Relaxed point defects in SrCa3Se4 (R-3m)

Each is one defect in a periodic cell, named by the atoms that it adds and removes. Nearby atoms may have rearranged, and its site needn't be the most stable one. Unless it was free, the lattice is the bulk crystal's, which may come from another functional.

One interstitial Ca atom (Ca43Se56Sr14, charge +2), relaxed in r2SCAN+rVV10:
113
Lattice="-2.1182 -11.0063 0 -10.5908 -3.6688 0 -2.1182 -1.2229 -27.6967" pbc="T T T"
Sr -6.355 -3.664 -26.303
Sr -12.749 -14.693 -25.915
Sr -10.561 -10.981 -25.934
Sr -6.348 -10.956 -25.917
Sr -12.704 -7.371 -25.932
Sr -4.197 -7.364 -25.916
Sr -8.503 -7.32 -25.935
Se -10.65 -13.416 -24.013
Se -12.654 -9.831 -23.996
Se -4.234 -9.783 -23.969
Se -8.459 -9.708 -23.997
Se -6.345 -6.188 -24.011
Se -10.657 -6.138 -23.997
Se -4.173 -2.396 -24.014
Ca -6.348 -3.669 -23.196
Ca -10.589 -8.559 -22.274
Ca -12.727 -12.261 -22.243
Ca -6.312 -8.562 -22.243
Ca -2.134 -1.187 -22.243
Ca -8.478 -11.815 -22.119
Ca -8.823 -5.103 -22.117
Ca -3.872 -5.093 -22.112
Se -12.754 -14.67 -20.524
Se -10.641 -10.971 -20.537
Se -6.325 -10.966 -20.524
Se -8.474 -7.398 -20.538
Se -4.215 -7.38 -20.523
Se -12.653 -7.307 -20.537
Se -6.353 -3.666 -20.536
Ca -10.617 -13.434 -18.804
Ca -12.696 -9.779 -18.765
Ca -8.481 -9.776 -18.766
Ca -4.235 -9.782 -18.773
Ca -10.59 -6.127 -18.766
Ca -6.352 -6.146 -18.804
Ca -4.208 -2.428 -18.804
Se -12.705 -12.227 -17.168
Se -8.473 -12.238 -17.199
Se -10.59 -8.56 -17.155
Se -6.356 -8.558 -17.169
Se -8.462 -4.887 -17.2
Se -4.243 -4.884 -17.2
Se -2.117 -1.224 -17.17
Ca -12.701 -14.677 -15.455
Ca -6.356 -11.01 -15.455
Ca -4.238 -7.332 -15.455
Ca -6.354 -3.669 -15.466
Ca -10.585 -11.012 -15.448
Ca -8.469 -7.33 -15.449
Ca -2.123 -3.669 -15.45
Se -10.587 -13.454 -13.825
Se -8.469 -9.784 -13.826
Se -4.234 -9.783 -13.831
Se -10.591 -6.112 -13.824
Se -6.352 -6.11 -13.825
Se -2.118 -6.115 -13.825
Se -4.239 -2.446 -13.827
Ca -12.71 -12.231 -12.126
Ca -8.47 -12.23 -12.125
Ca -10.589 -8.561 -12.127
Ca -6.351 -8.562 -12.127
Ca -8.471 -4.891 -12.125
Ca -4.236 -4.891 -12.126
Ca -2.119 -1.219 -12.127
Se -12.708 -14.676 -10.473
Se -10.59 -11.006 -10.475
Se -6.353 -11.006 -10.472
Se -8.47 -7.338 -10.475
Se -4.236 -7.337 -10.474
Se -6.353 -3.668 -10.472
Se -2.117 -3.667 -10.475
Ca -10.59 -13.45 -8.801
Ca -8.472 -9.782 -8.8
Ca -4.234 -9.784 -8.8
Ca -10.59 -6.116 -8.8
Ca -6.354 -6.114 -8.8
Ca -2.117 -6.114 -8.802
Ca -4.234 -2.446 -8.799
Se -12.708 -12.228 -7.123
Se -8.47 -12.227 -7.119
Se -10.592 -8.563 -7.122
Se -6.35 -8.561 -7.123
Se -8.473 -4.888 -7.123
Se -4.237 -4.891 -7.119
Se -2.116 -1.225 -7.118
Ca -12.708 -14.672 -5.471
Ca -10.591 -11.009 -5.471
Ca -6.346 -11.005 -5.469
Ca -8.471 -7.336 -5.481
Ca -4.233 -7.337 -5.471
Ca -6.358 -3.663 -5.47
Ca -2.12 -3.675 -5.469
Se -10.602 -13.451 -3.767
Se -8.458 -9.776 -3.781
Se -4.228 -9.772 -3.768
Se -10.592 -6.129 -3.781
Se -6.365 -6.105 -3.781
Se -2.111 -6.126 -3.767
Se -4.235 -2.445 -3.763
Sr -8.489 -12.214 -1.986
Sr -10.569 -8.584 -1.965
Sr -6.343 -8.528 -1.966
Sr -8.503 -4.896 -1.966
Sr -4.237 -4.912 -1.985
Sr -2.096 -1.212 -1.985
Sr -2.117 -8.559 -1.924
Se -6.34 -10.951 -0.095
Se -8.471 -7.334 -0.052
Se -6.405 -3.681 -0.095
Se -2.079 -3.706 -0.092
Se -10.564 -11.019 -0.026
Se -4.237 -7.308 -0.028
Se -0.021 -0.014 -0.026

One interstitial Ca atom (Ca43Se56Sr14, charge +1, atomic moments summing to 0.3 μB), relaxed in r2SCAN+rVV10:
113
Lattice="-2.1182 -11.0063 0 -10.5908 -3.6688 0 -2.1182 -1.2229 -27.6967" pbc="T T T"
Sr -6.366 -3.671 -26.281
Sr -12.743 -14.694 -25.907
Sr -10.559 -10.983 -25.926
Sr -6.35 -10.962 -25.91
Sr -12.711 -7.372 -25.926
Sr -4.202 -7.361 -25.908
Sr -8.503 -7.316 -25.926
Se -10.651 -13.411 -24.01
Se -12.652 -9.832 -24.001
Se -4.231 -9.786 -23.972
Se -8.455 -9.704 -24.003
Se -6.343 -6.191 -24.006
Se -10.664 -6.141 -24.002
Se -4.176 -2.396 -24.014
Ca -6.35 -3.67 -23.185
Ca -12.727 -12.257 -22.254
Ca -10.586 -8.563 -22.287
Ca -6.311 -8.561 -22.253
Ca -2.134 -1.188 -22.253
Ca -8.472 -11.817 -22.134
Ca -8.824 -5.101 -22.142
Ca -3.87 -5.086 -22.127
Se -12.755 -14.672 -20.524
Se -10.638 -10.974 -20.534
Se -6.327 -10.967 -20.521
Se -8.478 -7.396 -20.537
Se -4.217 -7.377 -20.521
Se -12.654 -7.31 -20.533
Se -6.361 -3.671 -20.522
Ca -10.616 -13.434 -18.822
Ca -12.696 -9.778 -18.783
Ca -8.482 -9.776 -18.785
Ca -4.232 -9.78 -18.792
Ca -10.585 -6.124 -18.786
Ca -6.353 -6.145 -18.822
Ca -4.207 -2.429 -18.823
Se -12.707 -12.228 -17.162
Se -8.473 -12.239 -17.191
Se -10.591 -8.56 -17.151
Se -6.358 -8.56 -17.164
Se -8.464 -4.888 -17.19
Se -4.244 -4.886 -17.191
Se -2.118 -1.225 -17.165
Ca -12.702 -14.677 -15.467
Ca -10.584 -11.011 -15.462
Ca -6.355 -11.01 -15.467
Ca -8.47 -7.33 -15.462
Ca -4.237 -7.331 -15.468
Ca -6.354 -3.669 -15.477
Ca -2.122 -3.668 -15.463
Se -10.588 -13.454 -13.82
Se -8.47 -9.784 -13.82
Se -4.235 -9.783 -13.824
Se -10.592 -6.113 -13.818
Se -6.353 -6.112 -13.819
Se -2.118 -6.116 -13.82
Se -4.239 -2.447 -13.821
Ca -12.709 -12.231 -12.131
Ca -8.47 -12.229 -12.13
Ca -10.589 -8.561 -12.131
Ca -6.351 -8.562 -12.132
Ca -8.471 -4.891 -12.13
Ca -4.235 -4.891 -12.13
Ca -2.119 -1.219 -12.132
Se -12.708 -14.676 -10.472
Se -10.589 -11.006 -10.474
Se -6.353 -11.006 -10.47
Se -8.47 -7.338 -10.474
Se -4.236 -7.337 -10.472
Se -6.353 -3.668 -10.472
Se -2.117 -3.667 -10.474
Ca -10.589 -13.45 -8.797
Ca -8.472 -9.782 -8.797
Ca -4.233 -9.783 -8.797
Ca -10.589 -6.116 -8.796
Ca -6.354 -6.114 -8.796
Ca -2.117 -6.114 -8.799
Ca -4.234 -2.446 -8.795
Se -12.706 -12.227 -7.126
Se -8.469 -12.226 -7.124
Se -10.591 -8.562 -7.125
Se -6.35 -8.561 -7.127
Se -8.472 -4.888 -7.127
Se -4.236 -4.891 -7.123
Se -2.115 -1.224 -7.123
Ca -12.709 -14.672 -5.46
Ca -10.59 -11.008 -5.46
Ca -6.346 -11.005 -5.458
Ca -8.471 -7.336 -5.469
Ca -4.233 -7.338 -5.46
Ca -6.357 -3.663 -5.46
Ca -2.12 -3.674 -5.458
Se -10.599 -13.45 -3.773
Se -8.457 -9.776 -3.784
Se -4.227 -9.772 -3.772
Se -10.591 -6.126 -3.785
Se -6.361 -6.105 -3.785
Se -2.11 -6.124 -3.773
Se -4.233 -2.444 -3.77
Sr -8.488 -12.216 -1.962
Sr -4.237 -4.91 -1.961
Sr -2.1 -1.215 -1.958
Sr -10.571 -8.583 -1.943
Sr -2.118 -8.559 -1.905
Sr -6.345 -8.531 -1.943
Sr -8.505 -4.897 -1.947
Se -6.338 -10.955 -0.097
Se -8.47 -7.331 -0.057
Se -6.403 -3.682 -0.104
Se -2.081 -3.703 -0.096
Se -10.565 -11.016 -0.03
Se -4.235 -7.31 -0.032
Se -0.015 -0.01 -0.033

Se in place of one Sr atom (Ca42Se57Sr13, charge +2), relaxed in r2SCAN+rVV10:
112
Lattice="-2.1182 -11.0063 0 -10.5908 -3.6688 0 -2.1182 -1.2229 -27.6967" pbc="T T T"
Se -12.715 -12.234 -27.693
Sr -12.706 -14.675 -25.809
Sr -10.599 -11.001 -25.81
Sr -6.354 -10.995 -25.822
Sr -12.704 -7.342 -25.822
Sr -8.473 -7.339 -25.825
Sr -4.243 -7.341 -25.81
Sr -6.361 -3.677 -25.822
Se -10.592 -13.451 -24.018
Se -12.712 -9.783 -24.016
Se -8.476 -9.797 -24.011
Se -4.237 -9.782 -24.016
Se -10.604 -6.108 -24.01
Se -6.346 -6.109 -24.01
Se -4.239 -2.444 -24.013
Ca -12.71 -12.229 -22.267
Ca -8.47 -12.23 -22.272
Ca -10.591 -8.559 -22.273
Ca -6.359 -8.561 -22.275
Ca -8.472 -4.893 -22.273
Ca -4.241 -4.886 -22.273
Ca -2.124 -1.226 -22.272
Se -12.709 -14.673 -20.625
Se -10.594 -11.005 -20.625
Se -6.354 -11.003 -20.621
Se -8.473 -7.337 -20.626
Se -4.238 -7.338 -20.626
Se -6.359 -3.668 -20.62
Se -2.119 -3.672 -20.622
Ca -10.593 -13.45 -18.901
Ca -12.711 -9.784 -18.901
Ca -8.474 -9.784 -18.903
Ca -4.237 -9.782 -18.901
Ca -10.594 -6.114 -18.904
Ca -6.354 -6.114 -18.903
Ca -4.237 -2.445 -18.902
Se -12.711 -12.23 -17.228
Se -8.473 -12.229 -17.229
Se -10.591 -8.559 -17.231
Se -6.357 -8.559 -17.23
Se -8.475 -4.893 -17.232
Se -4.238 -4.89 -17.229
Se -2.118 -1.223 -17.229
Ca -12.708 -14.675 -15.537
Ca -10.592 -11.006 -15.538
Ca -6.356 -11.005 -15.537
Ca -8.474 -7.337 -15.536
Ca -4.237 -7.337 -15.537
Ca -6.358 -3.669 -15.537
Ca -2.117 -3.669 -15.537
Se -10.591 -13.45 -13.836
Se -8.474 -9.784 -13.838
Se -4.236 -9.783 -13.84
Se -10.592 -6.115 -13.838
Se -6.355 -6.115 -13.839
Se -2.118 -6.115 -13.837
Se -4.238 -2.446 -13.84
Ca -12.711 -12.229 -12.172
Ca -8.471 -12.229 -12.172
Ca -10.59 -8.56 -12.173
Ca -6.353 -8.56 -12.174
Ca -8.472 -4.894 -12.174
Ca -4.239 -4.891 -12.173
Ca -2.12 -1.222 -12.175
Se -12.703 -14.678 -10.453
Se -6.355 -11 -10.451
Se -2.122 -3.672 -10.453
Se -10.592 -11.007 -10.437
Se -8.471 -7.343 -10.445
Se -4.233 -7.334 -10.444
Se -6.361 -3.667 -10.445
Ca -10.598 -13.453 -8.8
Ca -8.47 -9.788 -8.799
Ca -4.224 -9.792 -8.809
Ca -10.603 -6.12 -8.809
Ca -6.355 -6.114 -8.819
Ca -2.115 -6.107 -8.8
Ca -4.234 -2.432 -8.811
Se -6.317 -8.571 -7.053
Se -8.499 -4.92 -7.053
Se -4.248 -4.853 -7.054
Se -2.118 -1.224 -7.063
Se -8.46 -12.243 -7.044
Se -2.136 -8.565 -7.041
Se -10.585 -8.543 -7.041
Ca -8.418 -7.381 -5.458
Ca -4.224 -7.264 -5.464
Ca -6.422 -3.691 -5.46
Ca -12.715 -14.678 -5.416
Ca -10.589 -11.007 -5.409
Ca -6.352 -11.012 -5.415
Ca -2.118 -3.664 -5.415
Se -10.566 -13.467 -3.715
Se -8.473 -9.753 -3.714
Se -6.349 -6.112 -3.735
Se -2.142 -6.133 -3.716
Se -4.234 -10.066 -3.503
Se -10.827 -5.988 -3.512
Se -4.002 -2.306 -3.506
Sr -8.485 -12.219 -1.864
Sr -10.595 -8.576 -1.863
Sr -2.108 -8.557 -1.866
Sr -6.348 -8.546 -1.857
Sr -8.465 -4.91 -1.859
Sr -4.251 -4.891 -1.853
Se -2.118 -1.221 -1.849
Se -6.139 -11.125 -0.206
Se -2.121 -3.421 -0.205
Se -0.216 -0.13 -0.211
Se -8.469 -7.373 -0.009
Se -4.214 -7.314 -0.01
Se -6.39 -3.658 -0.008

Se in place of one Sr atom (Ca42Se57Sr13, charge -2), relaxed in r2SCAN+rVV10:
112
Lattice="-2.1182 -11.0063 0 -10.5908 -3.6688 0 -2.1182 -1.2229 -27.6967" pbc="T T T"
Se -6.372 -8.561 -27.694
Se -10.554 -8.549 -27.671
Se -8.504 -12.206 -27.607
Se -8.449 -4.854 -27.643
Se -14.792 -15.808 -27.465
Se -4.3 -4.995 -27.511
Sr -10.625 -10.994 -25.867
Sr -12.747 -7.33 -25.893
Sr -12.68 -14.622 -25.818
Sr -6.398 -11.006 -25.844
Sr -4.247 -7.394 -25.833
Sr -8.464 -7.323 -25.844
Sr -6.327 -3.635 -25.847
Se -10.593 -13.429 -23.907
Se -12.727 -9.777 -23.922
Se -8.495 -9.764 -23.922
Se -4.252 -9.786 -23.896
Se -10.595 -6.111 -23.938
Se -6.373 -6.115 -23.913
Se -4.243 -2.435 -23.905
Ca -12.722 -12.217 -22.287
Ca -8.482 -12.215 -22.29
Ca -6.372 -8.553 -22.289
Ca -10.611 -8.549 -22.302
Ca -8.486 -4.885 -22.298
Ca -4.254 -4.884 -22.299
Ca -2.124 -1.224 -22.299
Se -12.723 -14.671 -20.564
Se -10.604 -10.996 -20.562
Se -6.367 -11 -20.562
Se -8.491 -7.33 -20.562
Se -4.253 -7.328 -20.562
Se -6.372 -3.662 -20.564
Se -2.133 -3.663 -20.565
Ca -10.608 -13.446 -18.914
Ca -12.724 -9.778 -18.912
Ca -8.488 -9.777 -18.912
Ca -4.251 -9.776 -18.913
Ca -10.606 -6.11 -18.911
Ca -6.371 -6.108 -18.912
Ca -4.254 -2.441 -18.914
Se -12.724 -12.225 -17.208
Se -8.489 -12.226 -17.209
Se -10.607 -8.557 -17.208
Se -6.37 -8.557 -17.209
Se -8.489 -4.886 -17.21
Se -4.252 -4.887 -17.209
Se -2.136 -1.219 -17.212
Ca -12.726 -14.675 -15.535
Ca -10.606 -11.004 -15.532
Ca -6.371 -11.005 -15.532
Ca -8.488 -7.333 -15.533
Ca -4.254 -7.335 -15.534
Ca -6.37 -3.668 -15.532
Ca -2.134 -3.666 -15.533
Se -10.608 -13.453 -13.859
Se -8.49 -9.78 -13.858
Se -4.252 -9.784 -13.857
Se -10.608 -6.114 -13.855
Se -6.37 -6.114 -13.854
Se -2.137 -6.115 -13.858
Se -4.251 -2.447 -13.856
Ca -12.725 -12.235 -12.154
Ca -8.489 -12.229 -12.159
Ca -10.615 -8.563 -12.154
Ca -6.37 -8.563 -12.154
Ca -8.492 -4.892 -12.154
Ca -4.25 -4.893 -12.15
Ca -2.134 -1.225 -12.15
Se -12.721 -14.683 -10.497
Se -10.607 -11.014 -10.508
Se -6.372 -11.006 -10.508
Se -8.503 -7.342 -10.509
Se -4.249 -7.345 -10.509
Se -6.374 -3.666 -10.51
Se -2.137 -3.67 -10.495
Ca -10.607 -13.459 -8.759
Ca -8.496 -9.795 -8.782
Ca -4.231 -9.796 -8.773
Ca -6.392 -6.125 -8.806
Ca -2.126 -6.132 -8.782
Ca -4.269 -2.431 -8.782
Ca -10.612 -6.12 -8.743
Se -6.347 -8.583 -7.186
Se -4.291 -4.913 -7.191
Se -12.708 -12.232 -7.124
Se -8.499 -12.217 -7.134
Se -10.606 -8.581 -7.14
Se -8.48 -4.893 -7.138
Se -2.161 -1.222 -7.148
Ca -8.333 -7.4 -5.457
Ca -10.605 -10.989 -5.362
Ca -4.243 -7.311 -5.408
Ca -6.386 -3.665 -5.389
Ca -2.289 -3.719 -5.447
Ca -12.788 -14.673 -5.285
Ca -6.353 -11.035 -5.341
Se -10.598 -6.324 -4.184
Se -4.316 -9.659 -3.855
Se -4.297 -2.482 -3.8
Se -10.578 -13.434 -3.737
Se -8.503 -9.758 -3.717
Se -6.349 -6.111 -3.722
Se -2.134 -6.126 -3.712
Se -0.623 -1.454 -2.14
Sr -2.191 -8.718 -1.863
Sr -8.384 -12.191 -1.845
Sr -6.32 -8.639 -1.845
Sr -10.683 -8.334 -1.836
Sr -8.387 -4.855 -1.808
Sr -4.177 -4.809 -1.831
Se -10.613 -10.985 -0.045

Se in place of one Sr atom (Ca42Se57Sr13, charge -1, atomic moments summing to 0.6 μB), loosely relaxed in r2SCAN+rVV10:
112
Lattice="-2.1182 -11.0063 0 -10.5908 -3.6688 0 -2.1182 -1.2229 -27.6967" pbc="T T T"
Se -10.545 -8.568 -27.673
Se -8.477 -4.885 -27.682
Se -8.492 -12.219 -27.625
Se -4.217 -12.153 -27.562
Se -4.28 -4.958 -27.572
Sr -12.715 -7.339 -25.857
Sr -12.673 -14.642 -25.811
Sr -10.6 -11.006 -25.849
Sr -6.404 -11 -25.845
Sr -4.233 -7.379 -25.819
Sr -8.458 -7.327 -25.839
Sr -6.351 -3.632 -25.85
Se -10.592 -6.109 -23.958
Se -10.59 -13.438 -23.927
Se -12.717 -9.777 -23.942
Se -8.488 -9.765 -23.937
Se -4.246 -9.79 -23.938
Se -6.359 -6.105 -23.949
Se -4.236 -2.434 -23.946
Ca -12.718 -12.221 -22.285
Ca -8.473 -12.217 -22.287
Ca -10.601 -8.548 -22.292
Ca -6.366 -8.549 -22.291
Ca -8.477 -4.887 -22.292
Ca -4.248 -4.878 -22.298
Ca -2.124 -1.222 -22.294
Se -12.719 -14.67 -20.584
Se -10.6 -10.997 -20.584
Se -6.361 -10.997 -20.583
Se -8.483 -7.328 -20.58
Se -4.248 -7.327 -20.585
Se -6.366 -3.661 -20.582
Se -2.13 -3.662 -20.583
Ca -10.605 -13.444 -18.913
Ca -12.72 -9.778 -18.912
Ca -8.485 -9.777 -18.912
Ca -4.247 -9.776 -18.913
Ca -10.605 -6.108 -18.912
Ca -6.366 -6.108 -18.911
Ca -4.249 -2.438 -18.913
Se -12.724 -12.224 -17.216
Se -8.487 -12.225 -17.217
Se -10.604 -8.554 -17.217
Se -6.369 -8.556 -17.217
Se -8.488 -4.886 -17.219
Se -4.25 -4.885 -17.218
Se -2.134 -1.218 -17.218
Ca -12.725 -14.672 -15.536
Ca -10.607 -11.003 -15.537
Ca -6.371 -11.003 -15.535
Ca -8.488 -7.332 -15.535
Ca -4.254 -7.333 -15.536
Ca -6.372 -3.667 -15.535
Ca -2.135 -3.666 -15.535
Se -10.609 -13.449 -13.854
Se -8.492 -9.78 -13.855
Se -4.253 -9.781 -13.854
Se -10.61 -6.112 -13.853
Se -6.372 -6.111 -13.851
Se -2.137 -6.114 -13.854
Se -4.254 -2.444 -13.853
Ca -12.728 -12.23 -12.159
Ca -8.492 -12.226 -12.163
Ca -10.613 -8.558 -12.161
Ca -6.374 -8.559 -12.162
Ca -8.495 -4.891 -12.161
Ca -4.254 -4.89 -12.16
Ca -2.136 -1.22 -12.158
Se -12.723 -14.676 -10.486
Se -10.609 -11.003 -10.492
Se -6.378 -11.001 -10.494
Se -8.499 -7.34 -10.491
Se -4.255 -7.336 -10.496
Se -6.379 -3.668 -10.493
Se -2.139 -3.664 -10.487
Ca -10.603 -13.45 -8.777
Ca -8.497 -9.788 -8.779
Ca -4.248 -9.781 -8.795
Ca -10.612 -6.116 -8.768
Ca -6.387 -6.12 -8.799
Ca -2.132 -6.105 -8.792
Ca -4.272 -2.433 -8.788
Se -4.284 -4.907 -7.154
Se -12.712 -12.197 -7.137
Se -8.501 -12.218 -7.113
Se -10.607 -8.552 -7.094
Se -6.355 -8.574 -7.145
Se -8.499 -4.898 -7.106
Se -2.15 -1.214 -7.145
Ca -12.768 -14.587 -5.428
Ca -10.598 -10.997 -5.377
Ca -8.373 -7.392 -5.439
Ca -4.248 -7.328 -5.395
Ca -6.385 -3.668 -5.387
Ca -2.256 -3.682 -5.447
Ca -6.333 -11.032 -5.348
Se -10.616 -6.15 -4.026
Se -4.242 -9.723 -3.808
Se -4.289 -2.475 -3.796
Se -10.614 -13.461 -3.715
Se -8.492 -9.766 -3.716
Se -6.368 -6.125 -3.705
Se -2.115 -6.09 -3.721
Sr -8.382 -12.216 -1.85
Sr -2.167 -8.608 -1.876
Sr -4.207 -4.815 -1.867
Se -0.869 -1.738 -1.861
Sr -6.294 -8.653 -1.845
Sr -10.61 -8.483 -1.815
Sr -8.468 -4.901 -1.826
Se -10.601 -11.011 -0.021
Se -4.234 -7.313 0.002

Se in place of one Ca atom (Ca41Se57Sr14, charge -2), relaxed in r2SCAN+rVV10:
112
Lattice="-2.1182 -11.0063 0 -10.5908 -3.6688 0 -2.1182 -1.2229 -27.6967" pbc="T T T"
Se -14.82 -15.89 -27.688
Se -12.702 -12.225 -27.687
Se -8.465 -12.227 -27.683
Se -10.588 -8.557 -27.687
Se -6.346 -8.555 -27.685
Se -8.464 -4.888 -27.688
Se -4.229 -4.887 -27.689
Sr -12.705 -14.669 -25.839
Sr -10.589 -10.999 -25.838
Sr -6.352 -10.999 -25.838
Sr -12.708 -7.33 -25.84
Sr -8.471 -7.33 -25.839
Sr -4.233 -7.329 -25.838
Sr -6.351 -3.665 -25.836
Se -10.591 -13.443 -23.988
Se -12.71 -9.773 -23.988
Se -8.474 -9.774 -23.988
Se -4.239 -9.774 -23.989
Se -10.593 -6.105 -23.989
Se -6.356 -6.108 -23.986
Se -4.237 -2.436 -23.989
Ca -12.715 -12.219 -22.291
Ca -8.476 -12.218 -22.287
Ca -6.361 -8.55 -22.285
Ca -10.597 -8.546 -22.288
Ca -8.477 -4.88 -22.288
Ca -4.242 -4.879 -22.289
Ca -2.125 -1.212 -22.288
Se -12.72 -14.665 -20.639
Se -10.604 -10.991 -20.645
Se -6.361 -10.994 -20.632
Se -8.485 -7.321 -20.636
Se -4.243 -7.324 -20.639
Se -6.358 -3.652 -20.636
Se -2.132 -3.655 -20.632
Ca -10.608 -13.432 -18.913
Ca -12.725 -9.768 -18.895
Ca -8.498 -9.768 -18.911
Ca -4.238 -9.772 -18.903
Ca -10.619 -6.108 -18.895
Ca -6.361 -6.094 -18.911
Ca -4.249 -2.425 -18.881
Se -12.712 -12.218 -17.272
Se -8.505 -12.196 -17.281
Se -10.626 -8.555 -17.264
Se -6.366 -8.546 -17.3
Se -8.508 -4.877 -17.31
Se -4.244 -4.872 -17.264
Se -2.133 -1.202 -17.256
Ca -8.481 -7.35 -15.571
Ca -6.45 -3.688 -15.589
Ca -12.769 -14.67 -15.466
Ca -10.607 -10.991 -15.519
Ca -6.348 -10.947 -15.501
Ca -4.245 -7.325 -15.547
Ca -2.135 -3.589 -15.398
Se -4.446 -2.405 -14.075
Se -10.464 -6.12 -13.981
Se -10.611 -13.432 -13.871
Se -8.516 -9.761 -13.86
Se -4.262 -9.691 -13.913
Se -6.408 -6.126 -13.915
Se -2.131 -6.13 -13.869
Ca -4.361 -4.968 -12.253
Ca -12.743 -12.281 -12.171
Ca -8.418 -12.204 -12.156
Ca -6.358 -8.6 -12.179
Ca -10.687 -8.423 -12.161
Ca -8.555 -4.872 -12.182
Se -2.762 -2.762 -11.842
Se -10.594 -11.006 -10.486
Se -8.442 -7.277 -10.469
Se -4.238 -7.339 -10.465
Se -6.371 -3.696 -10.476
Se -12.629 -14.609 -10.401
Se -6.479 -10.863 -10.396
Se -1.741 -3.865 -9.921
Ca -4.117 -2.415 -9.03
Ca -4.25 -9.839 -8.869
Ca -10.538 -13.427 -8.808
Ca -8.515 -9.733 -8.796
Ca -6.325 -6.106 -8.797
Ca -2.122 -6.322 -8.702
Ca -10.41 -5.938 -8.727
Se -8.432 -12.226 -7.08
Se -6.335 -8.541 -7.056
Se -4.222 -4.902 -7.071
Se -2.093 -1.199 -7.064
Se -12.697 -12.292 -7.006
Se -10.561 -8.564 -7.013
Se -8.388 -4.861 -6.995
Ca -2.11 -3.665 -5.456
Ca -12.694 -14.689 -5.385
Ca -10.552 -11.02 -5.407
Ca -6.334 -11.001 -5.445
Ca -8.441 -7.343 -5.397
Ca -4.232 -7.334 -5.409
Ca -6.29 -3.641 -5.418
Se -10.567 -13.454 -3.684
Se -8.449 -9.788 -3.688
Se -4.227 -9.783 -3.688
Se -10.581 -6.121 -3.693
Se -6.335 -6.107 -3.682
Se -2.104 -6.11 -3.701
Se -4.208 -2.437 -3.695
Sr -8.456 -12.226 -1.862
Sr -10.582 -8.563 -1.869
Sr -6.342 -8.557 -1.859
Sr -2.108 -8.552 -1.869
Sr -8.462 -4.892 -1.863
Sr -4.219 -4.889 -1.867
Sr -2.105 -1.218 -1.862

Se in place of one Ca atom (Ca41Se57Sr14, charge -1, atomic moments summing to 0.6 μB), relaxed in r2SCAN+rVV10:
112
Lattice="-2.1182 -11.0063 0 -10.5908 -3.6688 0 -2.1182 -1.2229 -27.6967" pbc="T T T"
Se -8.462 -12.225 -27.692
Se -8.462 -4.888 -27.693
Se -4.225 -4.888 -27.692
Sr -12.703 -14.668 -25.839
Sr -10.585 -10.998 -25.838
Sr -6.348 -10.998 -25.838
Sr -12.701 -7.329 -25.839
Sr -8.468 -7.331 -25.838
Sr -4.23 -7.331 -25.838
Sr -6.349 -3.662 -25.839
Se -10.588 -13.444 -23.981
Se -12.709 -9.773 -23.981
Se -8.471 -9.774 -23.981
Se -4.235 -9.774 -23.979
Se -10.589 -6.105 -23.979
Se -6.353 -6.105 -23.98
Se -4.235 -2.437 -23.98
Ca -12.71 -12.219 -22.293
Ca -8.475 -12.217 -22.289
Ca -10.595 -8.55 -22.291
Ca -6.359 -8.55 -22.29
Ca -8.475 -4.88 -22.289
Ca -4.241 -4.879 -22.289
Ca -2.123 -1.213 -22.289
Se -12.715 -14.663 -20.622
Se -10.599 -10.994 -20.623
Se -6.357 -10.993 -20.616
Se -8.481 -7.326 -20.621
Se -4.24 -7.326 -20.622
Se -6.36 -3.65 -20.618
Se -2.129 -3.659 -20.617
Ca -10.606 -13.433 -18.909
Ca -12.723 -9.777 -18.903
Ca -8.485 -9.775 -18.914
Ca -4.23 -9.767 -18.91
Ca -10.609 -6.11 -18.914
Ca -6.361 -6.093 -18.922
Ca -4.247 -2.428 -18.895
Se -10.605 -8.565 -17.254
Se -6.359 -8.53 -17.278
Se -8.51 -4.886 -17.275
Se -2.12 -1.205 -17.254
Se -12.708 -12.219 -17.241
Se -8.486 -12.211 -17.24
Se -4.244 -4.869 -17.241
Ca -8.474 -7.339 -15.552
Ca -6.462 -3.711 -15.586
Ca -12.769 -14.691 -15.458
Ca -10.604 -11 -15.524
Ca -6.309 -10.917 -15.546
Ca -4.231 -7.311 -15.53
Ca -2.08 -3.628 -15.499
Se -4.385 -2.409 -14.089
Se -10.604 -13.44 -13.853
Se -8.462 -9.801 -13.867
Se -4.247 -9.693 -13.903
Se -10.511 -6.163 -13.919
Se -6.374 -6.101 -13.863
Se -2.121 -6.072 -13.824
Ca -12.743 -12.282 -12.16
Ca -6.323 -8.585 -12.186
Ca -10.53 -8.532 -12.199
Ca -8.559 -4.891 -12.166
Ca -4.303 -4.92 -12.162
Ca -8.45 -12.237 -12.143
Se -3.003 -2.346 -11.858
Se -10.588 -11.002 -10.477
Se -8.435 -7.32 -10.466
Se -4.231 -7.339 -10.458
Se -6.384 -3.705 -10.459
Se -12.644 -14.632 -10.41
Se -6.455 -10.897 -10.399
Se -1.871 -3.834 -10.22
Ca -4.215 -2.433 -8.891
Ca -10.571 -13.448 -8.791
Ca -8.514 -9.752 -8.767
Ca -4.22 -9.833 -8.843
Ca -6.337 -6.126 -8.783
Ca -10.478 -6.013 -8.768
Ca -2.121 -6.254 -8.717
Se -8.446 -12.233 -7.083
Se -10.587 -8.554 -7.064
Se -6.334 -8.56 -7.076
Se -4.221 -4.893 -7.089
Se -2.103 -1.231 -7.095
Se -12.702 -12.266 -7.038
Se -8.421 -4.885 -7.037
Ca -12.694 -14.69 -5.396
Ca -10.565 -11.013 -5.403
Ca -6.332 -11.006 -5.428
Ca -8.447 -7.345 -5.402
Ca -4.231 -7.339 -5.403
Ca -6.319 -3.659 -5.406
Ca -2.108 -3.667 -5.426
Se -10.573 -13.452 -3.705
Se -8.453 -9.786 -3.71
Se -4.221 -9.787 -3.708
Se -10.577 -6.12 -3.711
Se -6.337 -6.113 -3.703
Se -2.103 -6.113 -3.715
Se -4.214 -2.44 -3.713
Sr -8.455 -12.228 -1.859
Sr -10.579 -8.559 -1.861
Sr -6.34 -8.56 -1.858
Sr -2.105 -8.556 -1.861
Sr -8.459 -4.889 -1.859
Sr -4.22 -4.886 -1.861
Sr -2.104 -1.222 -1.857
Se -12.699 -14.668 0.002
Se -10.58 -11.002 0.002
Se -8.463 -7.333 0.001
Se -4.226 -7.331 0.003
